Relaxed surfaces of NdGaO3 (Pnma)

Miller indices refer to the conventional cell with roughly a = 5.5 Å, b = 7.7 Å, c = 5.4 Å. A slab's termination, or an adsorbate's site, needn't be the most stable one. Unless it was free, the lattice is the bulk crystal's, which may come from another functional.

A (100) slab (8 Ga, 8 Nd and 24 O atoms), relaxed in r2SCAN:
40
Lattice="5.4332 0 0 0 7.7213 0 0 0 26.1305" pbc="T T F"
O 1.02 3.986 7.963
O 1.02 7.596 7.963
Nd 0.153 1.93 8.643
O 3.192 5.791 8.736
O 2.469 1.93 8.953
Ga 2.589 3.975 8.993
Ga 2.589 7.607 8.993
Nd 0.058 5.791 9.074
O 4.273 0.305 9.964
O 4.273 3.555 9.964
O 1.611 4.198 10.633
O 1.611 7.384 10.633
Nd 2.832 1.93 11.349
Ga 5.417 3.891 11.642
O 4.988 5.791 11.555
Ga 5.417 7.691 11.642
O 0.419 1.93 11.655
Nd 2.673 5.791 12.044
O 3.863 0.32 12.797
O 3.863 3.54 12.797
O 1.146 4.181 13.334
O 1.146 7.401 13.334
Nd 5.389 1.93 14.086
Ga 2.7 0.03 14.488
Ga 2.7 3.83 14.488
O 3.136 5.791 14.475
O 2.271 1.93 14.575
Nd 0.116 5.791 14.781
O 4.328 0.337 15.498
O 4.328 3.523 15.498
O 1.557 4.166 16.167
O 1.557 7.416 16.167
Ga 5.306 0.114 17.138
Nd 2.775 1.93 17.057
Ga 5.306 3.747 17.138
O 5.186 5.791 17.178
O 0.475 1.93 17.394
Nd 2.87 5.791 17.487
O 3.737 0.125 18.168
O 3.737 3.736 18.168

A (121) slab (16 Ga, 16 Nd and 48 O atoms), relaxed in r2SCAN:
80
Lattice="7.7426 0 0 -0.1174 10.934 0 0 0 26.1124" pbc="T T F"
O 3.843 1.74 7.949
O 7.663 3.672 7.978
O 3.959 7.212 8.005
O -0.081 9.108 7.998
O 1.994 5.289 8.656
Nd 1.984 2.822 8.822
Nd 5.796 2.728 8.907
Ga 3.928 0.193 9.009
O 5.946 0.319 9.021
Ga 0.102 5.233 9.021
Ga 3.849 5.652 9.044
Nd 5.899 8.043 9.024
Nd 2.044 8.182 8.957
O 1.962 10.581 8.981
Ga -0.03 10.672 8.999
O 5.853 5.501 9.205
O 0.421 1.49 10.029
O 3.805 3.879 9.967
O 0.231 6.987 9.954
O 4.131 9.37 9.98
O 3.566 6.627 10.649
O 3.732 1.109 10.685
O 0.238 4.309 10.687
O 7.5 9.773 10.681
O 5.886 2.628 11.295
Nd 1.838 0.054 11.617
Nd 5.803 0.094 11.553
O 5.83 7.766 11.623
Ga 0.07 2.686 11.696
Ga 3.963 2.742 11.689
Nd 6.018 5.384 11.723
Ga 0.009 8.139 11.678
Ga 3.889 8.214 11.666
O 1.94 8.585 11.691
Nd 2.071 5.317 11.839
O 2.014 2.779 12.05
O 4.157 4.364 12.746
O 7.612 1.079 12.773
O 0.283 6.548 12.772
O 4.233 9.73 12.836
O 4.178 1.604 13.34
O 7.44 3.887 13.276
O 3.647 7.069 13.34
O 7.516 9.253 13.366
O 1.916 10.838 14.062
Nd 1.859 8.3 14.273
O 1.99 5.032 14.421
Ga 0.041 5.403 14.446
Ga 3.921 5.478 14.435
Nd 5.655 8.233 14.389
Ga -0.033 10.875 14.423
Ga 3.86 10.931 14.416
Nd 2.209 2.629 14.496
O 5.843 5.851 14.49
Nd 5.987 2.589 14.559
O 5.904 0.055 14.817
O 0.316 1.574 15.428
O 4.173 3.844 15.431
O 3.692 9.308 15.425
O 0.364 6.99 15.463
O 3.626 1.193 16.083
O 7.541 4.247 16.132
O 0.126 9.738 16.145
O 3.699 6.63 16.158
O 5.819 8.116 16.908
O 5.845 2.364 17.092
Ga 0.119 2.49 17.103
Ga 3.96 2.945 17.113
O 1.968 3.036 17.131
Nd 5.774 5.574 17.088
Ga 0.081 7.965 17.069
Ga 3.828 8.384 17.092
Nd 1.886 5.435 17.156
Nd 5.877 10.889 17.206
Nd 1.946 10.795 17.29
O 1.936 8.328 17.457
O 4.011 4.509 18.115
O -0.029 6.405 18.108
O 4.01 9.945 18.134
O 0.204 0.943 18.163

A (120) slab (16 Ga, 16 Nd and 48 O atoms), relaxed in r2SCAN:
80
Lattice="5.4332 0 0 0 13.466 0 0 0 27.8689" pbc="T T F"
O 3.461 12.172 7.736
O 1.754 5.59 7.878
Nd 2.699 10.132 8.346
O 4.091 8.092 8.517
Ga 2.744 0.102 8.604
Nd 2.752 3.632 8.592
O 5.005 3.662 8.562
O 0.449 10.329 8.557
Ga 2.764 6.863 8.651
O 1.606 1.528 8.795
O 4.23 0.858 9.446
O 1.492 7.888 9.572
Ga 0.016 2.313 9.816
Nd 5.282 12.194 9.841
Nd 0.191 5.717 9.903
Ga 5.372 9.028 9.877
O 3.306 5.641 10.003
O 2.149 12.532 10.108
O 3.794 10.224 10.364
O 1.304 3.748 10.588
O 3.927 3.095 10.988
O 1.121 10.139 11.215
O 4.927 7.83 11.393
Nd 2.78 1.083 11.534
O 0.454 1.289 11.562
Ga 2.777 4.573 11.597
Ga 2.655 11.311 11.62
Nd 2.61 8.154 11.746
O 4.257 12.443 11.956
O 1.529 6.037 12.136
O 4.255 5.332 12.586
O 1.565 12.418 12.79
Nd 5.401 3.265 12.966
Ga 0.022 0.087 13.107
Ga 5.399 6.819 13.065
O 3.142 10.108 13.109
O 2.292 3.509 13.203
Nd 0.036 10.387 13.289
O 3.936 1.241 13.583
O 1.114 8.29 13.789
O 3.83 7.619 14.08
O 1.219 1.202 14.286
Nd 2.753 5.523 14.58
O 5.008 12.401 14.666
Ga 2.738 2.357 14.762
O 0.426 5.801 14.76
Ga 2.683 9.091 14.804
Nd 2.684 12.645 14.903
O 4.281 3.492 15.079
O 1.539 10.578 15.283
O 4.245 9.873 15.733
O 1.54 3.467 15.913
Nd 5.327 7.755 16.123
Ga 5.371 4.599 16.249
O 3.171 1.155 16.307
Nd 0.064 1.361 16.335
Ga 0.06 11.337 16.272
O 2.211 8.08 16.476
O 3.838 5.771 16.654
O 1.21 12.814 16.881
O 4.021 12.162 17.281
O 1.077 5.685 17.505
O 4.866 3.378 17.761
O 0.59 10.268 17.865
Nd 2.565 3.716 18.028
Ga 2.656 6.882 17.992
Nd 2.907 10.193 17.966
Ga 2.732 0.131 18.053
O 4.209 8.021 18.297
O 1.513 1.586 18.423
O 4.323 0.915 19.074
Ga 0.048 9.047 19.218
Ga 0.027 2.342 19.265
O 3.165 5.581 19.312
O 2.288 12.248 19.307
Nd 0.036 12.278 19.277
O 1.375 7.818 19.352
Nd 5.416 5.778 19.523
O 4.471 10.32 19.991
O 0.744 3.737 20.133

A (001) slab (8 Ga, 8 Nd and 24 O atoms), relaxed in r2SCAN:
40
Lattice="5.5162 0 0 0 7.7213 0 0 0 25.9801" pbc="T T F"
O 3.717 3.917 7.985
O 3.717 7.665 7.985
O 0.328 1.93 8.483
Nd 2.657 5.791 8.814
Ga 5.332 0.088 8.944
Nd 2.791 1.93 8.885
Ga 5.332 3.773 8.944
O 0.191 5.791 9.026
O 1.512 0.192 10.075
O 1.512 3.669 10.075
O 4.364 0.363 10.566
O 4.364 3.497 10.566
O 2.991 5.791 11.114
Nd 0.267 1.93 11.606
Ga 2.784 3.894 11.634
Nd 5.413 5.791 11.566
Ga 2.784 7.688 11.634
O 2.639 1.93 12.037
O 1.232 4.24 12.791
O 1.232 7.342 12.791
O 3.991 4.24 13.189
O 3.991 7.342 13.189
O 5.397 1.93 13.943
Ga 0.026 3.894 14.346
Ga 0.026 7.688 14.346
Nd 3.025 1.93 14.374
Nd 2.655 5.791 14.414
O 0.233 5.791 14.866
O 1.606 0.363 15.414
O 1.606 3.497 15.414
O 4.27 0.192 15.905
O 4.27 3.669 15.905
Ga 2.574 0.088 17.036
Ga 2.574 3.773 17.036
O 2.949 5.791 16.954
Nd 0.033 1.93 17.095
Nd 5.416 5.791 17.166
O 3.086 1.93 17.497
O 0.959 3.917 17.995
O 0.959 7.665 17.995
